Relaxed structures: Fm-3m CaF2(111) on I41/a CaWO4(101)

5 cells of CaF2(111) on 2 of CaWO4(101), with [1-21] along [11-1]; the film is strained by +4.5% and −2.7% in the plane and −0.5% along its normal. The learned potential PET-MAD placed the film on the substrate, for up to three pairs of terminations. DFT then relaxed up to 6 Å on each side of the interface, with the rest of the substrate held and the rest of the film rigid, and the same atoms of each slab alone.

The interface (46 Ca, 60 F, 64 O and 16 W atoms), relaxed in r2SCAN+rVV10:
186
Lattice="-2.6108 6.2051 0 -7.8325 -6.2051 0 0 0 50.4" pbc="T T F"
O -6.303 -0.638 6.761
O -1.081 -0.638 6.761
O -4.568 -2.88 7.191
Ca -7.77 1.134 7.181
Ca -2.549 1.134 7.181
O -1.957 3.325 7.191
O -7.097 -3.765 7.68
O -4.486 2.44 7.68
W -5.26 -1.44 7.95
W -2.649 4.766 7.95
O -9.094 -0.343 8.289
O -3.872 -0.343 8.289
O -6.453 0.955 9.013
O -1.232 0.955 9.013
W -7.809 -3.996 9.279
W -5.198 2.209 9.279
O -6.115 -1.834 9.499
O -3.504 4.371 9.499
O -8.674 -2.603 10
O -3.452 -2.603 10
O -6.514 -4.568 10.375
Ca -7.835 -0.41 10.442
Ca -2.614 -0.41 10.442
O -3.903 1.637 10.375
Ca -5.223 -2.925 11.601
Ca -2.612 3.281 11.601
O -6.477 1.261 11.678
O -1.256 1.261 11.678
O -9.625 -0.705 12.082
O -4.404 -0.705 12.082
O -7.014 -1.484 12.443
O -4.404 4.721 12.443
W -7.832 -5.493 12.813
W -5.222 0.712 12.813
O -6.573 -4.261 13.144
O -3.962 1.944 13.144
O -9.092 -3.072 13.667
O -6.481 3.133 13.667
W -7.832 -1.841 13.997
W -2.611 -1.841 13.997
O -6.04 0.355 14.367
O -0.818 0.355 14.367
O -8.651 -0.424 14.729
O -3.429 -0.424 14.729
O -6.573 -2.384 15.151
Ca -7.832 1.811 15.182
Ca -2.611 1.811 15.182
O -3.962 3.821 15.151
O -9.092 -2.753 16.396
O -3.87 -2.753 16.396
Ca -5.222 -0.742 16.366
Ca -2.611 5.463 16.366
O -7.014 -4.713 16.819
O -4.404 1.492 16.819
O -7.014 0.713 17.18
O -1.793 0.713 17.18
W -7.832 -3.296 17.55
W -5.222 2.909 17.55
O -6.573 -2.064 17.881
O -3.962 4.141 17.881
O -9.092 -0.875 18.404
O -3.87 -0.875 18.404
W -7.832 0.356 18.734
W -2.611 0.356 18.734
O -8.651 -3.653 19.104
O -6.04 2.552 19.104
O -6.04 -4.432 19.466
O -3.429 1.773 19.466
O -6.573 -0.191 19.879
O -1.376 -0.197 19.882
Ca -2.625 3.998 19.91
Ca -5.213 -2.201 19.963
Ca -7.833 -4.723 21.083
O -9.19 -0.576 21.087
Ca -5.208 1.466 21.115
O -3.929 -0.642 21.357
O -6.98 -2.506 21.539
O -4.36 3.671 21.545
O -1.746 2.894 21.925
W -7.896 -1.119 22.208
O -4.249 -3.344 22.272
W -2.563 -1.167 22.401
O -6.653 0.151 22.539
O -1.437 0.213 22.544
O -6.493 -4.908 23.119
O -4.026 1.479 23.233
W -2.692 2.661 23.445
W -5.096 -3.956 23.726
O -8.579 -1.446 23.787
O -3.259 -1.365 24.028
O -3.379 4.187 24.029
Ca -5.22 -0.281 24.246
Ca -0.131 0.175 24.444
O -5.817 -2.55 24.536
O -1.69 2.012 24.759
O -6.617 1.462 24.935
F -6.547 -4.897 25.897
F -5.034 -0.84 26.432
F -1.194 -0.008 26.441
F -4.37 2.714 26.497
F -8.669 -2.15 26.663
Ca -6.508 -2.697 26.968
Ca -2.72 -1.51 27.128
Ca -2.157 2.298 27.152
Ca -5.751 1.152 27.26
Ca -9.536 -0.234 27.489
F -4.303 -3.163 27.79
F -7.311 -0.331 27.981
F -3.514 0.603 27.959
F -7.819 -4.358 28.073
F -3.119 4.315 28.106
F -6.377 -2.567 29.433
F -2.762 -1.457 29.47
F -5.774 1.15 29.549
F -2.167 2.321 29.58
F -9.483 -0.163 29.707
Ca -7.768 -4.258 30.341
Ca -4.145 -3.039 30.29
Ca -7.201 -0.553 30.32
Ca -3.548 0.66 30.308
Ca -3.075 4.352 30.364
F -8.602 -2.233 31.115
F -4.985 -0.991 31.09
F -1.353 0.222 31.092
F -8.105 1.529 31.086
F -4.473 2.728 31.12
F -7.698 -4.261 32.656
F -4.043 -3.02 32.656
F -7.176 -0.538 32.656
F -3.521 0.703 32.656
F -2.998 4.426 32.656
Ca -8.586 -2.205 33.435
Ca -4.931 -0.964 33.435
Ca -1.276 0.277 33.435
Ca -8.064 1.518 33.435
Ca -4.409 2.759 33.435
F -6.342 -2.631 34.215
F -2.687 -1.39 34.215
F -9.475 -0.149 34.215
F -5.82 1.092 34.215
F -2.165 2.333 34.215
F -8.568 -2.193 35.774
F -4.913 -0.952 35.774
F -1.258 0.289 35.774
F -8.046 1.53 35.774
F -4.391 2.771 35.774
Ca -6.324 -2.618 36.553
Ca -2.668 -1.377 36.553
Ca -9.457 -0.136 36.553
Ca -5.801 1.105 36.553
Ca -2.146 2.346 36.553
F -7.734 -4.286 37.332
F -4.079 -3.045 37.332
F -7.212 -0.563 37.332
F -3.557 0.678 37.332
F -3.035 4.402 37.332
F -6.273 -2.59 38.895
F -2.618 -1.349 38.895
F -9.406 -0.108 38.895
F -5.751 1.133 38.895
F -2.096 2.374 38.895
Ca -7.678 -4.252 39.676
Ca -4.023 -3.011 39.676
Ca -7.156 -0.529 39.676
Ca -3.501 0.712 39.676
Ca -2.978 4.435 39.676
F -8.554 -2.194 40.456
F -4.899 -0.953 40.456
F -1.244 0.288 40.456
F -8.032 1.529 40.456
F -4.377 2.77 40.456
F -7.608 -4.221 41.992
F -3.953 -2.98 41.992
F -7.086 -0.498 41.992
F -3.431 0.743 41.992
F -2.909 4.466 41.992
Ca -8.497 -2.163 42.776
Ca -4.842 -0.922 42.776
Ca -1.186 0.319 42.776
Ca -7.975 1.56 42.776
Ca -4.319 2.802 42.776
F -6.213 -2.58 43.578
F -2.558 -1.339 43.578
F -9.347 -0.098 43.578
F -5.691 1.143 43.578
F -2.036 2.384 43.578

The strained slab of Fm-3m CaF2(111) alone (30 Ca and 60 F atoms), relaxed in r2SCAN+rVV10:
90
Lattice="-2.6108 6.2051 0 -7.8325 -6.2051 0 0 0 30.24" pbc="T T F"
F -8.703 -2.255 6.563
F -5.05 -1.013 6.564
F -1.395 0.229 6.562
F -8.183 1.47 6.563
F -4.527 2.711 6.563
Ca -6.424 -2.67 7.349
Ca -2.768 -1.429 7.35
Ca -5.901 1.054 7.35
Ca -2.246 2.293 7.35
Ca -9.555 -0.188 7.35
F -7.831 -4.335 8.129
F -4.176 -3.092 8.129
F -7.31 -0.609 8.129
F -3.655 0.63 8.129
F -3.132 4.354 8.128
F -6.373 -2.64 9.665
F -2.717 -1.4 9.665
F -9.505 -0.159 9.666
F -5.85 1.082 9.666
F -2.195 2.324 9.665
Ca -7.773 -4.303 10.448
Ca -4.119 -3.062 10.448
Ca -7.251 -0.58 10.448
Ca -3.597 0.662 10.448
Ca -3.074 4.384 10.447
F -8.652 -2.244 11.222
F -4.997 -1.003 11.222
F -1.342 0.239 11.222
F -8.13 1.48 11.222
F -4.475 2.721 11.222
F -7.712 -4.271 12.781
F -4.057 -3.03 12.781
F -7.19 -0.548 12.781
F -3.535 0.693 12.781
F -3.013 4.417 12.781
Ca -8.601 -2.214 13.56
Ca -4.946 -0.973 13.56
Ca -1.29 0.268 13.56
Ca -8.079 1.509 13.56
Ca -4.423 2.75 13.56
F -6.356 -2.641 14.339
F -2.701 -1.4 14.339
F -9.489 -0.158 14.339
F -5.834 1.083 14.339
F -2.179 2.324 14.339
F -8.583 -2.202 15.899
F -4.928 -0.961 15.899
F -1.272 0.28 15.899
F -8.06 1.521 15.899
F -4.405 2.762 15.899
Ca -6.338 -2.628 16.678
Ca -2.683 -1.387 16.678
Ca -9.471 -0.146 16.678
Ca -5.816 1.095 16.678
Ca -2.161 2.336 16.678
F -7.749 -4.295 17.457
F -4.094 -3.054 17.457
F -7.227 -0.572 17.457
F -3.572 0.669 17.457
F -3.049 4.392 17.457
F -6.288 -2.6 19.02
F -2.632 -1.358 19.02
F -9.421 -0.117 19.02
F -5.765 1.124 19.02
F -2.11 2.365 19.02
Ca -7.692 -4.262 19.801
Ca -4.037 -3.021 19.801
Ca -7.17 -0.539 19.801
Ca -3.515 0.702 19.801
Ca -2.993 4.425 19.801
F -8.569 -2.204 20.581
F -4.914 -0.962 20.581
F -1.258 0.279 20.581
F -8.047 1.52 20.581
F -4.391 2.761 20.581
F -7.622 -4.231 22.117
F -3.967 -2.99 22.117
F -7.1 -0.508 22.117
F -3.445 0.733 22.117
F -2.923 4.457 22.117
Ca -8.511 -2.172 22.901
Ca -4.856 -0.931 22.901
Ca -1.201 0.31 22.901
Ca -7.989 1.551 22.901
Ca -4.334 2.792 22.901
F -6.228 -2.589 23.703
F -2.573 -1.348 23.703
F -9.361 -0.107 23.703
F -5.706 1.134 23.703
F -2.051 2.375 23.703
